Relaxed structures from a DFT study of cyclo[C(CHC)CHCHCHCH] adsorbed on Ru(0001) precovered with 2.0 CN per nm²

They can include metastable forms and reference structures, such as a clean host or a free molecule. Learned potentials proposed many of the starting structures, and made any amorphous part.

A slab (C9H5N2Ru64), relaxed in rev-vdW-DF2 with the first 32 atoms held:
80
Lattice="10.8425 0 0 -5.4212 9.3898 0 0 0 22.5" pbc="T T F"
Ru 0 1.565 6
Ru 2.711 1.565 6
Ru 5.421 1.565 6
Ru 8.132 1.565 6
Ru -1.355 3.912 6
Ru 1.355 3.912 6
Ru 4.066 3.912 6
Ru 6.777 3.912 6
Ru -2.711 6.26 6
Ru 0 6.26 6
Ru 2.711 6.26 6
Ru 5.421 6.26 6
Ru -4.066 8.607 6
Ru -1.355 8.607 6
Ru 1.355 8.607 6
Ru 4.066 8.607 6
Ru 1.355 0.783 8.138
Ru 4.066 0.783 8.138
Ru 6.777 0.783 8.138
Ru 9.487 0.783 8.138
Ru 0 3.13 8.138
Ru 2.711 3.13 8.138
Ru 5.421 3.13 8.138
Ru 8.132 3.13 8.138
Ru -1.355 5.477 8.138
Ru 1.355 5.477 8.138
Ru 4.066 5.477 8.138
Ru 6.777 5.477 8.138
Ru -2.711 7.825 8.138
Ru 0 7.825 8.138
Ru 2.711 7.825 8.138
Ru 5.421 7.825 8.138
Ru 8.13 1.563 10.239
Ru -2.691 6.248 10.238
Ru 0.015 6.267 10.232
Ru 5.408 6.272 10.244
Ru 0.005 1.563 10.274
Ru 2.701 1.561 10.268
Ru 5.433 1.562 10.284
Ru -1.358 3.908 10.299
Ru 1.354 3.909 10.269
Ru 4.062 3.917 10.258
Ru 6.793 3.892 10.286
Ru 2.714 6.261 10.271
Ru -4.065 8.611 10.251
Ru -1.344 8.606 10.267
Ru 1.359 8.608 10.28
Ru 4.075 8.608 10.263
Ru 4.082 0.77 12.303
Ru 9.48 0.78 12.33
Ru 0.054 3.131 12.331
Ru 5.374 3.098 12.349
Ru 1.298 5.486 12.318
Ru 6.754 5.475 12.309
Ru -2.672 7.83 12.307
Ru 0.015 7.808 12.308
Ru 2.7 7.8 12.329
Ru 5.415 7.815 12.344
Ru 1.35 0.735 12.423
Ru 6.744 0.738 12.359
Ru 2.676 3.104 12.368
Ru -1.317 5.436 12.407
Ru 4.047 5.506 12.37
Ru 8.136 3.212 12.598
C 8.107 1.659 13.797
C 4.016 4.162 13.809
C -2.681 4.929 13.76
N 8.145 0.499 14.246
N 4.042 3.01 14.267
C 2.149 0.006 14.54
C 7.127 5.627 14.46
C -3.807 7.095 14.454
C 5.783 7.863 14.501
C -2.705 8.038 14.456
C -4.693 9.283 14.581
H 2.707 0.864 14.921
H -1.729 7.78 14.871
H 0.061 0.654 14.979
H 4.879 7.47 14.973
H 6.396 5.079 15.067

A slab (C9H5N2Ru64), relaxed in rev-vdW-DF2 with the first 32 atoms held:
80
Lattice="10.8425 0 0 -5.4212 9.3898 0 0 0 22.5" pbc="T T F"
Ru 0 1.565 6
Ru 2.711 1.565 6
Ru 5.421 1.565 6
Ru 8.132 1.565 6
Ru -1.355 3.912 6
Ru 1.355 3.912 6
Ru 4.066 3.912 6
Ru 6.777 3.912 6
Ru -2.711 6.26 6
Ru 0 6.26 6
Ru 2.711 6.26 6
Ru 5.421 6.26 6
Ru -4.066 8.607 6
Ru -1.355 8.607 6
Ru 1.355 8.607 6
Ru 4.066 8.607 6
Ru 1.355 0.783 8.138
Ru 4.066 0.783 8.138
Ru 6.777 0.783 8.138
Ru 9.487 0.783 8.138
Ru 0 3.13 8.138
Ru 2.711 3.13 8.138
Ru 5.421 3.13 8.138
Ru 8.132 3.13 8.138
Ru -1.355 5.477 8.138
Ru 1.355 5.477 8.138
Ru 4.066 5.477 8.138
Ru 6.777 5.477 8.138
Ru -2.711 7.825 8.138
Ru 0 7.825 8.138
Ru 2.711 7.825 8.138
Ru 5.421 7.825 8.138
Ru 2.723 6.237 10.244
Ru 1.359 8.614 10.232
Ru 2.727 1.548 10.297
Ru 0.008 1.566 10.252
Ru 5.413 1.568 10.278
Ru 8.137 1.558 10.28
Ru -1.348 3.909 10.27
Ru 1.371 3.907 10.264
Ru 4.061 3.912 10.27
Ru 6.768 3.908 10.254
Ru 0.012 6.237 10.274
Ru -2.709 6.256 10.271
Ru 5.412 6.256 10.293
Ru -4.05 8.605 10.267
Ru -1.36 8.613 10.261
Ru 4.082 8.614 10.251
Ru 6.779 0.759 12.346
Ru 9.511 0.768 12.336
Ru 2.742 3.106 12.325
Ru 8.141 3.153 12.338
Ru -1.326 5.453 12.315
Ru -2.731 7.818 12.309
Ru -0.022 7.799 12.3
Ru 5.456 7.823 12.312
Ru 2.721 7.867 12.298
Ru 1.359 0.75 12.358
Ru 4.094 0.744 12.436
Ru 0.017 3.181 12.383
Ru 5.374 3.153 12.383
Ru 1.306 5.437 12.398
Ru 4.055 5.484 12.438
Ru 6.782 5.518 12.369
C 2.619 6.299 13.654
C 0.011 1.81 13.809
C 6.573 3.826 13.804
N -0.05 0.675 14.295
N 7.603 4.332 14.27
C 2.491 7.522 14.417
C 1.25 8.307 14.436
C 6.621 0.391 14.498
C -0.119 7.818 14.452
C -1.013 8.981 14.541
C 5.207 0.773 14.584
H -0.381 6.84 14.86
H -2.031 8.922 14.93
H 7.412 0.972 14.979
H 4.867 1.726 14.984
H 3.325 7.888 15.027

A slab (C9H5N2Ru64), relaxed in rev-vdW-DF2 with the first 32 atoms held:
80
Lattice="10.8425 0 0 -5.4212 9.3898 0 0 0 22.5" pbc="T T F"
Ru 0 1.565 6
Ru 2.711 1.565 6
Ru 5.421 1.565 6
Ru 8.132 1.565 6
Ru -1.355 3.912 6
Ru 1.355 3.912 6
Ru 4.066 3.912 6
Ru 6.777 3.912 6
Ru -2.711 6.26 6
Ru 0 6.26 6
Ru 2.711 6.26 6
Ru 5.421 6.26 6
Ru -4.066 8.607 6
Ru -1.355 8.607 6
Ru 1.355 8.607 6
Ru 4.066 8.607 6
Ru 1.355 0.783 8.138
Ru 4.066 0.783 8.138
Ru 6.777 0.783 8.138
Ru 9.487 0.783 8.138
Ru 0 3.13 8.138
Ru 2.711 3.13 8.138
Ru 5.421 3.13 8.138
Ru 8.132 3.13 8.138
Ru -1.355 5.477 8.138
Ru 1.355 5.477 8.138
Ru 4.066 5.477 8.138
Ru 6.777 5.477 8.138
Ru -2.711 7.825 8.138
Ru 0 7.825 8.138
Ru 2.711 7.825 8.138
Ru 5.421 7.825 8.138
Ru 5.44 1.551 10.235
Ru 4.05 3.918 10.246
Ru 0.002 1.556 10.274
Ru 2.705 1.575 10.267
Ru 8.142 1.565 10.261
Ru -1.354 3.905 10.254
Ru 1.359 3.92 10.256
Ru 6.781 3.916 10.266
Ru 2.73 6.237 10.305
Ru -2.697 6.261 10.266
Ru -0.001 6.277 10.286
Ru 5.403 6.251 10.259
Ru -4.06 8.603 10.269
Ru -1.353 8.592 10.268
Ru 1.371 8.589 10.268
Ru 4.068 8.596 10.28
Ru 9.505 0.748 12.316
Ru 1.327 0.816 12.31
Ru 4.043 0.769 12.3
Ru 6.801 0.777 12.346
Ru 5.465 3.091 12.312
Ru -1.327 5.499 12.341
Ru 1.355 5.497 12.331
Ru 6.816 5.504 12.323
Ru -2.701 7.809 12.315
Ru 2.727 7.811 12.335
Ru 0.047 3.119 12.368
Ru 2.67 3.093 12.389
Ru 8.133 3.127 12.36
Ru -0.004 7.868 12.418
Ru 5.43 7.877 12.366
Ru 4.041 5.453 12.604
C 4.029 3.704 13.692
C -1.535 3.799 13.801
C 5.339 6.287 13.821
N -0.577 4.456 14.238
N 6.411 6.722 14.269
C 5.133 1.539 14.447
C 5.04 3.006 14.442
C 4.059 0.562 14.451
C 6.41 0.804 14.497
C -0.754 8.607 14.518
C 0.667 8.766 14.557
H 3.078 0.785 14.874
H -1.276 7.742 14.934
H 1.353 8.015 14.949
H 7.295 1.225 14.979
H 5.756 3.557 15.062

A slab (C9H5N2Ru64), relaxed in rev-vdW-DF2 with the first 32 atoms held:
80
Lattice="10.8425 0 0 -5.4212 9.3898 0 0 0 22.5" pbc="T T F"
Ru 0 1.565 6
Ru 2.711 1.565 6
Ru 5.421 1.565 6
Ru 8.132 1.565 6
Ru -1.355 3.912 6
Ru 1.355 3.912 6
Ru 4.066 3.912 6
Ru 6.777 3.912 6
Ru -2.711 6.26 6
Ru 0 6.26 6
Ru 2.711 6.26 6
Ru 5.421 6.26 6
Ru -4.066 8.607 6
Ru -1.355 8.607 6
Ru 1.355 8.607 6
Ru 4.066 8.607 6
Ru 1.355 0.783 8.138
Ru 4.066 0.783 8.138
Ru 6.777 0.783 8.138
Ru 9.487 0.783 8.138
Ru 0 3.13 8.138
Ru 2.711 3.13 8.138
Ru 5.421 3.13 8.138
Ru 8.132 3.13 8.138
Ru -1.355 5.477 8.138
Ru 1.355 5.477 8.138
Ru 4.066 5.477 8.138
Ru 6.777 5.477 8.138
Ru -2.711 7.825 8.138
Ru 0 7.825 8.138
Ru 2.711 7.825 8.138
Ru 5.421 7.825 8.138
Ru 5.419 6.27 10.245
Ru 0.005 1.559 10.281
Ru 2.715 1.57 10.285
Ru 5.406 1.564 10.281
Ru 8.126 1.566 10.275
Ru -1.346 3.91 10.251
Ru 1.378 3.898 10.287
Ru 4.074 3.892 10.25
Ru 6.765 3.892 10.27
Ru -2.695 6.268 10.253
Ru -0.003 6.257 10.252
Ru 2.706 6.254 10.264
Ru -4.054 8.61 10.27
Ru -1.364 8.585 10.269
Ru 1.347 8.597 10.258
Ru 4.065 8.602 10.282
Ru 4.031 0.749 12.325
Ru 1.399 0.811 12.333
Ru 9.491 0.786 12.313
Ru 1.351 5.476 12.305
Ru 4.052 5.513 12.321
Ru 6.79 5.478 12.3
Ru 2.704 7.836 12.332
Ru 6.77 0.795 12.362
Ru 0.059 3.088 12.372
Ru 2.671 3.096 12.447
Ru 5.492 3.078 12.409
Ru 8.109 3.088 12.351
Ru -1.339 5.484 12.357
Ru -2.741 7.787 12.403
Ru -0.044 7.789 12.382
Ru 5.402 7.848 12.381
C 4.131 3.895 13.633
C -1.312 4.111 13.779
C 1.123 8.479 13.808
N -1.431 2.969 14.248
N 2.146 9.011 14.261
C 4.164 5.092 14.442
C 6.734 5.675 14.429
C 5.309 5.996 14.452
C -3.357 6.95 14.483
C 5.188 7.46 14.544
C -4.33 8.015 14.565
H 7.108 4.762 14.896
H 4.298 7.97 14.916
H -4.097 9.027 14.901
H 3.29 5.378 15.039
H -2.371 7.014 14.95

A slab (C9H5N2Ru64), relaxed in rev-vdW-DF2 with the first 32 atoms held:
80
Lattice="10.8425 0 0 -5.4212 9.3898 0 0 0 22.5" pbc="T T F"
Ru 0 1.565 6
Ru 2.711 1.565 6
Ru 5.421 1.565 6
Ru 8.132 1.565 6
Ru -1.355 3.912 6
Ru 1.355 3.912 6
Ru 4.066 3.912 6
Ru 6.777 3.912 6
Ru -2.711 6.26 6
Ru 0 6.26 6
Ru 2.711 6.26 6
Ru 5.421 6.26 6
Ru -4.066 8.607 6
Ru -1.355 8.607 6
Ru 1.355 8.607 6
Ru 4.066 8.607 6
Ru 1.355 0.783 8.138
Ru 4.066 0.783 8.138
Ru 6.777 0.783 8.138
Ru 9.487 0.783 8.138
Ru 0 3.13 8.138
Ru 2.711 3.13 8.138
Ru 5.421 3.13 8.138
Ru 8.132 3.13 8.138
Ru -1.355 5.477 8.138
Ru 1.355 5.477 8.138
Ru 4.066 5.477 8.138
Ru 6.777 5.477 8.138
Ru -2.711 7.825 8.138
Ru 0 7.825 8.138
Ru 2.711 7.825 8.138
Ru 5.421 7.825 8.138
Ru -2.69 6.255 10.244
Ru 0.009 6.277 10.233
Ru 0 1.555 10.272
Ru 2.7 1.559 10.271
Ru 5.429 1.568 10.269
Ru 8.137 1.57 10.258
Ru -1.355 3.906 10.291
Ru 1.349 3.909 10.256
Ru 4.072 3.907 10.278
Ru 6.787 3.891 10.266
Ru 2.714 6.255 10.266
Ru 5.4 6.272 10.255
Ru -4.066 8.608 10.254
Ru -1.339 8.605 10.263
Ru 1.363 8.615 10.259
Ru 4.07 8.614 10.28
Ru 4.068 0.818 12.301
Ru 9.474 0.841 12.327
Ru 5.407 3.094 12.323
Ru 1.348 5.474 12.338
Ru 4.055 5.462 12.313
Ru 6.73 5.46 12.306
Ru -2.666 7.838 12.309
Ru 0.015 7.799 12.347
Ru 5.404 7.808 12.347
Ru 1.365 0.711 12.418
Ru 6.775 0.859 12.391
Ru -0.018 3.084 12.386
Ru 2.761 3.122 12.356
Ru -1.376 5.468 12.39
Ru 2.71 7.8 12.352
Ru 8.145 3.181 12.48
C -2.713 4.851 13.745
C 1.174 3.766 13.803
C 1.375 8.888 13.803
N 2.193 4.314 14.245
N 1.366 7.749 14.284
C 7.101 5.553 14.46
C -3.859 7.02 14.453
C 5.706 7.744 14.508
C -2.788 8.002 14.453
C -3.408 9.345 14.527
C -4.829 9.171 14.567
H -0.105 0.532 14.938
H -1.812 7.779 14.888
H 2.525 0.815 14.961
H 4.807 7.316 14.959
H 6.379 5.003 15.077

A slab (C2N2Ru64), relaxed in rev-vdW-DF2 with the first 32 atoms held:
68
Lattice="10.8425 0 0 -5.4212 9.3898 0 0 0 22.5" pbc="T T F"
Ru 0 1.565 6
Ru 2.711 1.565 6
Ru 5.421 1.565 6
Ru 8.132 1.565 6
Ru -1.355 3.912 6
Ru 1.355 3.912 6
Ru 4.066 3.912 6
Ru 6.777 3.912 6
Ru -2.711 6.26 6
Ru 0 6.26 6
Ru 2.711 6.26 6
Ru 5.421 6.26 6
Ru -4.066 8.607 6
Ru -1.355 8.607 6
Ru 1.355 8.607 6
Ru 4.066 8.607 6
Ru 1.355 0.783 8.138
Ru 4.066 0.783 8.138
Ru 6.777 0.783 8.138
Ru 9.487 0.783 8.138
Ru 0 3.13 8.138
Ru 2.711 3.13 8.138
Ru 5.421 3.13 8.138
Ru 8.132 3.13 8.138
Ru -1.355 5.477 8.138
Ru 1.355 5.477 8.138
Ru 4.066 5.477 8.138
Ru 6.777 5.477 8.138
Ru -2.711 7.825 8.138
Ru 0 7.825 8.138
Ru 2.711 7.825 8.138
Ru 5.421 7.825 8.138
Ru -1.353 3.906 10.247
Ru 0.004 1.558 10.267
Ru 2.719 1.562 10.27
Ru 5.43 1.557 10.268
Ru 8.14 1.561 10.267
Ru 1.363 3.905 10.266
Ru 4.071 3.907 10.268
Ru 6.781 3.902 10.27
Ru -2.704 6.256 10.268
Ru 0.003 6.262 10.272
Ru 2.716 6.252 10.278
Ru 5.419 6.257 10.251
Ru -4.06 8.61 10.276
Ru -1.349 8.603 10.278
Ru 1.361 8.607 10.274
Ru 4.075 8.603 10.272
Ru 9.496 0.741 12.326
Ru 1.361 0.812 12.323
Ru 4.075 0.788 12.33
Ru 6.786 0.786 12.331
Ru 2.73 3.125 12.329
Ru 5.422 3.087 12.326
Ru 1.38 5.486 12.332
Ru 6.793 5.494 12.344
Ru -2.679 7.834 12.328
Ru 0.015 7.844 12.328
Ru 2.689 7.847 12.323
Ru 0.051 3.121 12.369
Ru 8.089 3.104 12.384
Ru 4.023 5.445 12.396
Ru -1.32 5.521 12.357
Ru 5.453 7.88 12.376
C -1.543 3.795 13.777
C 5.22 6.158 13.786
N -0.552 4.404 14.212
N 6.234 6.733 14.218
